Relaxed point defects in BeZnSi2P4 (I-4)

Each is one defect in a periodic cell, named by the atoms that it adds and removes. Nearby atoms may have rearranged, and its site needn't be the most stable one. Unless it was free, the lattice is the bulk crystal's, which may come from another functional.

Ni in place of one Be atom (Be5NiP24Si12Zn6, atomic moments summing to 1.5 μB), relaxed in r2SCAN:
48
Lattice="2.6211 -7.8634 -5.1778 2.6211 7.8634 -5.1778 7.8634 -2.6211 5.1778" pbc="T T T"
Zn 5.236 -2.613 -7.786
P 6.651 -3.905 -6.433
P 3.862 -1.3 -6.423
P 9.12 -1.298 -6.429
P 6.618 1.298 -6.421
P 3.864 3.924 -6.423
Si 5.29 -5.189 -5.177
Be 2.626 -2.611 -5.162
Be 7.881 -2.604 -5.181
Si 5.237 0.001 -5.187
Be 7.866 2.612 -5.182
Si 5.23 5.237 -5.185
P 9.189 1.357 -3.951
P 6.544 -6.609 -3.936
P 3.957 -3.856 -3.933
P 9.18 -3.868 -3.947
P 6.533 -1.375 -3.948
P 11.797 -1.385 -3.945
P 3.935 1.373 -3.941
P 6.534 3.853 -3.941
P 3.939 6.625 -3.943
Si 5.246 -7.861 -2.593
Zn 2.629 -5.249 -2.607
Zn 7.871 -5.241 -2.587
Si 5.248 -2.613 -2.581
Si 10.485 -2.624 -2.598
Zn 2.618 -0.008 -2.58
Zn 7.858 -0.004 -2.6
Si 5.237 2.613 -2.587
Si 10.478 2.594 -2.592
P 9.252 -6.553 -1.233
P 6.484 -3.925 -1.239
P 3.996 -1.328 -1.229
P 9.235 -1.324 -1.249
P 6.45 1.282 -1.245
P 1.305 1.399 -1.227
P 9.175 3.834 -1.242
Si 7.879 -7.868 -0.012
Si 7.863 -2.625 -0.006
Be 5.229 -0.014 0.02
Be 10.477 -0.006 -0.002
Si 7.809 2.576 -0.004
P 6.581 -1.252 1.249
P 9.158 1.245 1.23
P 9.146 -3.996 1.253
Zn 5.244 -2.624 2.578
Si 7.872 0.016 2.593
Ni 7.865 -2.634 5.056

Ni in place of one Be atom (Be5NiP24Si12Zn6, charge +2, atomic moments summing to 1.5 μB), relaxed in r2SCAN:
48
Lattice="2.6211 -7.8634 -5.1778 2.6211 7.8634 -5.1778 7.8634 -2.6211 5.1778" pbc="T T T"
Ni 5.252 0.005 -10.303
Zn 5.216 -2.635 -7.755
P 6.632 -3.938 -6.412
P 3.857 -1.301 -6.415
P 9.1 -1.316 -6.418
P 6.621 1.298 -6.398
P 3.846 3.92 -6.422
Si 5.247 -5.235 -5.174
Be 2.626 -2.621 -5.185
Be 7.854 -2.608 -5.174
Si 5.235 -0.006 -5.183
P 6.549 -6.617 -3.941
P 3.934 -3.869 -3.94
P 9.182 -3.871 -3.947
P 6.536 -1.367 -3.935
P 11.747 -1.333 -3.917
P 3.934 1.371 -3.935
P 9.175 1.368 -3.934
P 6.549 3.859 -3.927
P 3.969 6.564 -3.911
Si 5.247 -7.845 -2.595
Zn 2.65 -5.244 -2.589
Zn 7.865 -5.238 -2.602
Si 5.25 -2.629 -2.606
Si 10.468 -2.63 -2.59
Zn 2.63 -0.027 -2.608
Zn 7.862 -0.001 -2.594
Si 5.239 2.617 -2.598
P 9.258 -6.557 -1.248
P 6.484 -3.93 -1.241
P 4.01 -1.322 -1.245
P 9.238 -1.314 -1.239
P 1.239 1.32 -1.244
P 6.482 1.318 -1.239
P 9.263 3.92 -1.236
Si 7.845 -7.836 -0.053
Si 2.64 -2.649 -0.053
Be 5.252 -5.241 -0.019
Si 7.864 -2.625 -0.024
Be 5.24 0.001 -0.009
Be 10.48 -0.013 -0.002
Si 7.856 2.621 -0.004
P 9.164 -3.99 1.227
P 6.559 -1.263 1.226
P 9.173 1.246 1.233
Si 7.848 0.003 2.546
Si 7.888 -5.253 2.55
Zn 5.239 -2.602 2.572

Ni in place of one Be atom (Be5NiP24Si12Zn6, charge -1, atomic moments summing to 0.8 μB), relaxed in r2SCAN:
48
Lattice="2.6211 -7.8634 -5.1778 2.6211 7.8634 -5.1778 7.8634 -2.6211 5.1778" pbc="T T T"
Zn 5.251 -2.611 -7.81
P 6.646 -3.922 -6.44
P 3.861 -1.297 -6.445
P 9.12 -1.296 -6.428
P 6.629 1.287 -6.445
P 3.869 3.92 -6.419
Si 5.267 -5.228 -5.21
Be 2.628 -2.616 -5.173
Be 7.885 -2.62 -5.191
Si 5.246 -0.004 -5.208
Si 10.475 0.005 -5.163
Si 5.251 5.213 -5.176
P 9.19 -3.876 -3.954
P 6.542 -1.38 -3.959
P 3.953 1.361 -3.953
P 3.972 6.597 -3.987
P 6.546 -6.615 -3.947
P 3.965 -3.868 -3.948
P 11.757 -1.351 -3.948
P 9.18 1.378 -3.948
P 6.555 3.839 -3.943
Si 5.248 -7.888 -2.616
Zn 2.621 -5.25 -2.618
Zn 7.882 -5.254 -2.594
Si 5.256 -2.625 -2.594
Si 10.479 -2.601 -2.611
Zn 2.629 -0.005 -2.581
Zn 7.863 -0.005 -2.6
Si 5.249 2.607 -2.593
Si 10.468 2.604 -2.571
Zn 7.876 5.216 -2.571
P 9.25 -6.572 -1.229
P 6.496 -3.926 -1.243
P 4.008 -1.347 -1.239
P 9.227 -1.334 -1.236
P 1.288 1.322 -1.22
P 6.46 1.283 -1.241
P 9.232 3.878 -1.217
Be 5.247 -5.255 -0.008
Si 7.859 -2.626 0.015
Be 5.235 -0.023 0.016
Be 10.48 -0.009 0.003
Si 7.846 2.597 -0.029
Ni 10.472 5.239 -0.008
P 9.149 1.237 1.231
P 9.153 -4.007 1.255
P 6.574 -1.256 1.264
Si 7.894 -0.013 2.62

Ni in place of one Be atom (Be5NiP24Si12Zn6, charge +1, atomic moments summing to 2.1 μB), relaxed in r2SCAN:
48
Lattice="2.6211 -7.8634 -5.1778 2.6211 7.8634 -5.1778 7.8634 -2.6211 5.1778" pbc="T T T"
Ni 5.247 0.005 -10.306
Zn 5.221 -2.629 -7.765
P 6.631 -3.935 -6.428
P 3.865 -1.297 -6.421
P 9.109 -1.311 -6.421
P 6.621 1.293 -6.413
P 3.855 3.925 -6.424
Si 5.251 -5.229 -5.179
Be 2.628 -2.62 -5.181
Be 7.859 -2.611 -5.175
Si 5.238 -0.003 -5.181
P 6.54 -6.616 -3.947
P 3.943 -3.867 -3.943
P 9.183 -3.866 -3.946
P 6.534 -1.373 -3.941
P 11.73 -1.334 -3.918
P 3.939 1.373 -3.939
P 9.178 1.375 -3.938
P 6.549 3.851 -3.933
P 3.988 6.568 -3.921
Si 5.255 -7.855 -2.586
Zn 2.644 -5.244 -2.591
Zn 7.863 -5.24 -2.602
Si 5.248 -2.626 -2.595
Si 10.463 -2.629 -2.576
Zn 2.629 -0.024 -2.605
Zn 7.858 -0.001 -2.598
Si 5.242 2.613 -2.591
P 1.252 1.33 -1.257
P 9.251 -6.554 -1.249
P 6.483 -3.932 -1.248
P 4.006 -1.324 -1.246
P 9.23 -1.315 -1.241
P 6.484 1.317 -1.243
P 9.243 3.909 -1.247
Si 7.845 -7.835 -0.037
Be 5.248 -5.245 -0.011
Si 2.644 -2.651 -0.036
Si 7.858 -2.628 -0.02
Be 5.241 0.001 -0.001
Be 10.48 -0.009 0.001
Si 7.85 2.617 0.007
P 9.16 -3.993 1.225
P 6.566 -1.257 1.224
P 9.165 1.242 1.233
Si 7.883 -5.251 2.565
Zn 5.242 -2.609 2.572
Si 7.846 0.004 2.566

Ni in place of one Be atom (Be11NiP48Si24Zn12, charge -2), relaxed in r2SCAN:
96
Lattice="-7.8634 -7.8634 -5.1778 7.8634 -7.8634 -5.1778 5.2423 -5.2423 10.3556" pbc="T T T"
Zn -0.016 -13.122 -7.789
P 1.374 -14.448 -6.438
P -1.375 -11.782 -6.417
P 3.847 -11.81 -6.415
Be 2.605 -13.129 -5.186
Si -0.006 -10.484 -5.183
Si 5.259 -10.485 -5.228
Be -2.628 -7.863 -5.177
Be 2.633 -7.868 -5.18
Si -5.25 -10.467 -5.132
P 3.967 -9.111 -3.953
P -3.963 -6.623 -3.953
P 6.564 -6.631 -3.956
P -1.282 -14.357 -3.939
P 3.948 -14.349 -3.935
P 1.3 -11.858 -3.937
P 6.541 -11.855 -3.939
P -6.563 -9.101 -3.949
P -1.293 -9.104 -3.931
P 1.307 -6.616 -3.939
Zn 2.639 -15.747 -2.583
Si 0.006 -13.105 -2.587
Si 5.255 -13.102 -2.599
Zn -2.62 -10.485 -2.578
Zn 2.638 -10.466 -2.6
Zn 7.885 -10.471 -2.599
Si -5.254 -7.903 -2.618
Si 0.001 -7.851 -2.588
Si 5.256 -7.827 -2.619
Zn -2.64 -5.247 -2.612
Zn 2.617 -5.221 -2.573
P 6.48 -9.152 -1.254
P 3.997 -17.074 -1.229
P 1.251 -14.409 -1.243
P 6.482 -14.406 -1.237
P -1.239 -11.813 -1.232
P 4 -11.812 -1.248
P 1.248 -9.153 -1.241
P -3.984 -9.15 -1.229
P 3.992 -6.57 -1.237
P -1.244 -6.548 -1.246
P 1.247 -3.9 -1.224
Be 5.24 -15.743 -0.001
Si -2.621 -13.104 0.02
Si 2.625 -13.104 -0.002
Si 7.876 -13.125 -0.003
Be -5.221 -10.488 0.007
Be 0.006 -10.478 0.002
Be 5.248 -10.479 -0.01
Si -2.608 -7.86 -0.002
Si 2.621 -7.853 0.002
Si 7.869 -7.875 -0.019
Be 5.249 -5.253 0.001
Be 0.005 -5.229 0.002
Ni 0.001 -0.007 -0.002
P 1.308 -16.952 1.239
P 6.57 -16.982 1.233
P 3.916 -14.491 1.238
P 1.333 -11.727 1.238
P 6.573 -11.733 1.231
P -1.319 -9.229 1.237
P 3.92 -9.238 1.239
P 9.165 -9.245 1.238
P 3.94 -4.012 1.246
P 9.162 -14.49 1.25
P -3.904 -11.722 1.259
P 1.321 -6.484 1.25
Si 7.862 -15.753 2.584
Si 2.606 -15.724 2.597
Zn -0.01 -13.084 2.607
Zn 5.248 -13.113 2.577
Zn 10.506 -13.124 2.608
Si -2.578 -10.499 2.616
Si 2.626 -10.481 2.593
Si 7.876 -10.496 2.59
Zn 0.004 -7.867 2.596
Zn 5.245 -7.858 2.59
Si 2.629 -5.238 2.592
P 1.371 -14.431 3.945
P 6.622 -14.435 3.933
P 3.874 -11.793 3.93
P 9.115 -11.782 3.941
P 1.399 -9.172 3.94
P 6.623 -9.192 3.932
P 3.872 -6.534 3.944
P 1.38 -3.948 3.947
P -1.387 -11.808 3.954
Si -0.017 -10.499 5.128
Si 5.241 -10.49 5.172
Si 10.492 -10.504 5.224
Be 2.638 -7.861 5.184
Be 7.848 -7.848 5.186
P 3.957 -9.119 6.412
P 6.529 -6.617 6.436
Si 5.21 -7.853 7.795
P 4.008 -6.549 9.133

Ni in place of one Be atom (Be5NiP24Si12Zn6, charge +2), relaxed in HSE06:
48
Lattice="2.6211 -7.8634 -5.1778 2.6211 7.8634 -5.1778 7.8634 -2.6211 5.1778" pbc="T T T"
Zn 5.218 -2.614 -7.774
P 6.679 -3.877 -6.421
P 3.85 -1.293 -6.408
P 9.095 -1.286 -6.437
P 6.617 1.296 -6.387
P 3.844 3.904 -6.407
Be 7.88 -2.575 -5.175
Si 5.219 0.001 -5.166
Si 5.328 -5.13 -5.135
Be 2.632 -2.593 -5.144
P 9.169 -3.856 -3.953
P 11.796 -1.357 -3.987
P 3.918 6.606 -3.986
P 6.558 -6.592 -3.92
P 3.958 -3.823 -3.915
P 6.53 -1.371 -3.946
P 3.916 1.387 -3.914
P 9.173 1.362 -3.935
P 6.551 3.839 -3.903
Si 5.218 -7.829 -2.627
Zn 2.661 -5.253 -2.611
Zn 7.876 -5.216 -2.563
Si 5.261 -2.597 -2.569
Si 10.495 -2.638 -2.619
Zn 7.861 -0.022 -2.585
Si 5.233 2.609 -2.571
Si 10.495 2.584 -2.599
Zn 2.621 -0.026 -2.545
P 9.274 -6.532 -1.208
P 6.476 -3.909 -1.206
P 4.014 -1.328 -1.19
P 9.263 -1.326 -1.243
P 6.426 1.258 -1.225
P 1.301 1.425 -1.104
P 9.197 3.796 -1.132
Si 7.856 -7.832 -0.058
Be 5.25 -5.243 -0.011
Si 2.637 -2.665 -0.034
Si 7.879 -2.619 0
Be 10.475 -0.022 0.009
Si 7.764 2.535 0.029
Be 5.222 -0.016 0.05
P 9.163 1.221 1.245
P 9.149 -3.989 1.272
P 6.596 -1.248 1.265
Zn 5.268 -2.608 2.602
Si 7.865 0.013 2.614
Ni 7.866 -2.628 5.047

Ni in place of one Be atom (Be5NiP24Si12Zn6, charge +1, atomic moments summing to 2.2 μB), relaxed in HSE06:
48
Lattice="2.6211 -7.8634 -5.1778 2.6211 7.8634 -5.1778 7.8634 -2.6211 5.1778" pbc="T T T"
Ni 5.243 0.005 -10.26
Zn 5.223 -2.643 -7.765
P 6.647 -3.937 -6.418
P 3.853 -1.29 -6.425
P 9.114 -1.305 -6.41
P 6.639 1.282 -6.415
P 3.847 3.927 -6.419
Si 5.253 -5.226 -5.191
Be 2.626 -2.606 -5.178
Be 7.862 -2.606 -5.178
Si 5.237 -0.001 -5.19
P 6.538 -6.62 -3.955
P 3.952 -3.851 -3.959
P 9.183 -3.858 -3.96
P 6.533 -1.376 -3.956
P 3.942 1.378 -3.952
P 11.688 -1.291 -3.891
P 9.17 1.391 -3.945
P 6.554 3.835 -3.946
P 4.033 6.53 -3.906
Si 5.271 -7.865 -2.593
Zn 2.664 -5.238 -2.592
Zn 7.872 -5.243 -2.603
Si 5.252 -2.62 -2.604
Si 10.449 -2.622 -2.578
Zn 2.634 -0.025 -2.605
Zn 7.86 -0.007 -2.596
Si 5.241 2.612 -2.599
P 1.251 1.346 -1.252
P 9.26 -6.553 -1.232
P 6.472 -3.928 -1.248
P 4.019 -1.332 -1.24
P 9.229 -1.322 -1.224
P 6.463 1.312 -1.237
P 9.24 3.888 -1.24
Si 7.834 -7.82 -0.035
Be 5.249 -5.246 -0.019
Si 2.659 -2.665 -0.045
Si 7.845 -2.627 -0.016
Be 5.236 -0.003 0.003
Be 10.478 -0.01 0.001
Si 7.842 2.609 -0.009
P 9.147 -3.996 1.221
P 6.564 -1.246 1.226
P 9.152 1.233 1.222
Si 7.877 -5.251 2.564
Zn 5.246 -2.618 2.57
Si 7.847 0.007 2.57

Ni in place of one Be atom (Be5NiP24Si12Zn6, atomic moments summing to 1.6 μB), loosely relaxed in HSE06:
48
Lattice="2.6211 -7.8634 -5.1778 2.6211 7.8634 -5.1778 7.8634 -2.6211 5.1778" pbc="T T T"
Zn 5.239 -2.623 -7.775
P 6.671 -3.903 -6.42
P 3.854 -1.294 -6.412
P 9.118 -1.292 -6.425
P 6.635 1.29 -6.418
P 3.854 3.923 -6.42
Si 5.3 -5.177 -5.176
Be 2.625 -2.602 -5.152
Be 7.885 -2.593 -5.177
Si 5.241 0.005 -5.188
Be 7.862 2.612 -5.179
Si 5.23 5.224 -5.186
P 9.18 -3.86 -3.954
P 6.528 -1.379 -3.952
P 3.943 1.381 -3.953
P 9.188 1.364 -3.965
P 6.525 3.84 -3.958
P 6.541 -6.61 -3.942
P 3.966 -3.845 -3.94
P 11.759 -1.365 -3.925
P 3.973 6.604 -3.928
Si 5.256 -7.861 -2.591
Zn 2.642 -5.248 -2.601
Zn 7.877 -5.244 -2.58
Si 5.248 -2.609 -2.576
Si 10.476 -2.626 -2.589
Zn 2.641 -0.017 -2.589
Zn 7.865 -0.01 -2.596
Si 5.238 2.611 -2.585
Si 10.472 2.581 -2.599
P 1.341 1.436 -1.263
P 9.14 3.796 -1.28
P 9.262 -6.552 -1.214
P 6.472 -3.924 -1.234
P 4.006 -1.337 -1.212
P 9.24 -1.334 -1.234
P 6.434 1.275 -1.235
Si 7.868 -7.864 -0.01
Si 7.851 -2.624 -0.005
Be 5.225 -0.016 0.029
Be 10.475 -0.006 -0.001
Si 7.795 2.569 -0.005
P 6.588 -1.238 1.25
P 9.146 1.245 1.215
P 9.133 -3.999 1.25
Zn 5.234 -2.626 2.562
Si 7.876 0.032 2.595
Ni 7.862 -2.632 5.036

Ni in place of one Be atom (Be5NiP24Si12Zn6, charge -1, atomic moments summing to 0.9 μB), loosely relaxed in HSE06:
48
Lattice="2.6211 -7.8634 -5.1778 2.6211 7.8634 -5.1778 7.8634 -2.6211 5.1778" pbc="T T T"
Zn 5.261 -2.623 -7.8
P 6.663 -3.924 -6.424
P 3.854 -1.294 -6.439
P 9.123 -1.293 -6.419
P 6.644 1.275 -6.434
P 3.858 3.92 -6.415
Si 5.273 -5.222 -5.212
Be 2.625 -2.61 -5.17
Be 7.889 -2.611 -5.187
Ni 13.093 -2.616 -5.18
Si 5.244 -0.004 -5.207
Si 10.469 0.008 -5.163
Si 5.25 5.205 -5.177
P 6.538 -6.626 -3.954
P 3.968 -3.86 -3.958
P 9.193 -3.866 -3.961
P 6.535 -1.388 -3.963
P 3.958 1.37 -3.959
P 9.178 1.388 -3.963
P 6.549 3.828 -3.962
P 4.01 6.577 -3.957
P 11.724 -1.33 -3.92
Si 5.26 -7.895 -2.606
Zn 2.635 -5.252 -2.606
Zn 7.887 -5.26 -2.597
Si 5.252 -2.625 -2.593
Si 10.47 -2.601 -2.6
Zn 2.638 -0.014 -2.586
Zn 7.869 -0.01 -2.601
Si 5.251 2.608 -2.593
Si 10.464 2.597 -2.578
Zn 7.874 5.21 -2.586
P 1.304 1.358 -1.25
P 9.259 -6.573 -1.217
P 6.488 -3.926 -1.242
P 4.014 -1.353 -1.227
P 9.23 -1.341 -1.222
P 6.45 1.283 -1.236
P 9.214 3.856 -1.245
Be 5.245 -5.253 -0.011
Si 7.848 -2.624 0.015
Be 5.233 -0.022 0.015
Be 10.477 -0.009 0.005
Si 7.84 2.597 -0.037
P 9.138 -4.012 1.246
P 9.139 1.239 1.217
P 6.575 -1.241 1.259
Si 7.896 0.001 2.61

Ni in place of one Be atom (Be5NiP24Si12Zn6, charge -2), relaxed in HSE06:
48
Lattice="2.6211 -7.8634 -5.1778 2.6211 7.8634 -5.1778 7.8634 -2.6211 5.1778" pbc="T T T"
Zn 5.268 -2.615 -7.798
Si 7.86 -0.053 -7.786
Zn 5.221 2.616 -7.782
P 6.647 -3.937 -6.411
P 3.856 -1.287 -6.426
P 9.116 -1.29 -6.405
P 6.64 1.283 -6.44
P 3.851 3.961 -6.411
Si 5.236 -5.254 -5.227
Be 7.887 -2.618 -5.182
Si 5.247 0.007 -5.2
Be 7.86 2.607 -5.186
Si 10.496 -0.019 -5.137
Si 5.218 5.249 -5.142
P 6.519 -6.633 -3.952
P 3.956 -3.865 -3.956
P 9.206 -3.857 -3.954
P 6.531 -1.387 -3.955
P 11.795 -1.384 -3.954
P 3.949 1.379 -3.959
P 9.189 1.385 -3.96
P 6.532 3.842 -3.963
P 3.934 6.633 -3.968
Zn 7.887 -5.265 -2.605
Si 5.237 -2.626 -2.591
Si 10.501 -2.583 -2.611
Zn 2.616 0.006 -2.583
Zn 7.868 0 -2.597
Si 5.245 2.616 -2.592
Si 10.436 2.633 -2.566
Zn 7.867 5.214 -2.587
P 9.257 -6.587 -1.224
P 6.484 -3.923 -1.243
P 4 -1.344 -1.23
P 9.234 -1.337 -1.226
P 1.241 1.304 -1.227
P 6.462 1.31 -1.233
P 9.253 3.946 -1.23
Si 7.88 2.641 -0.054
Be 10.481 -5.235 0.002
Si 7.847 -2.618 0.014
Be 5.229 -0.008 0.007
Be 10.473 0.014 -0.002
P 9.135 -4.013 1.241
P 6.57 -1.228 1.249
P 9.14 1.253 1.217
Si 7.909 -0.011 2.612
Ni 7.862 -2.615 5.171
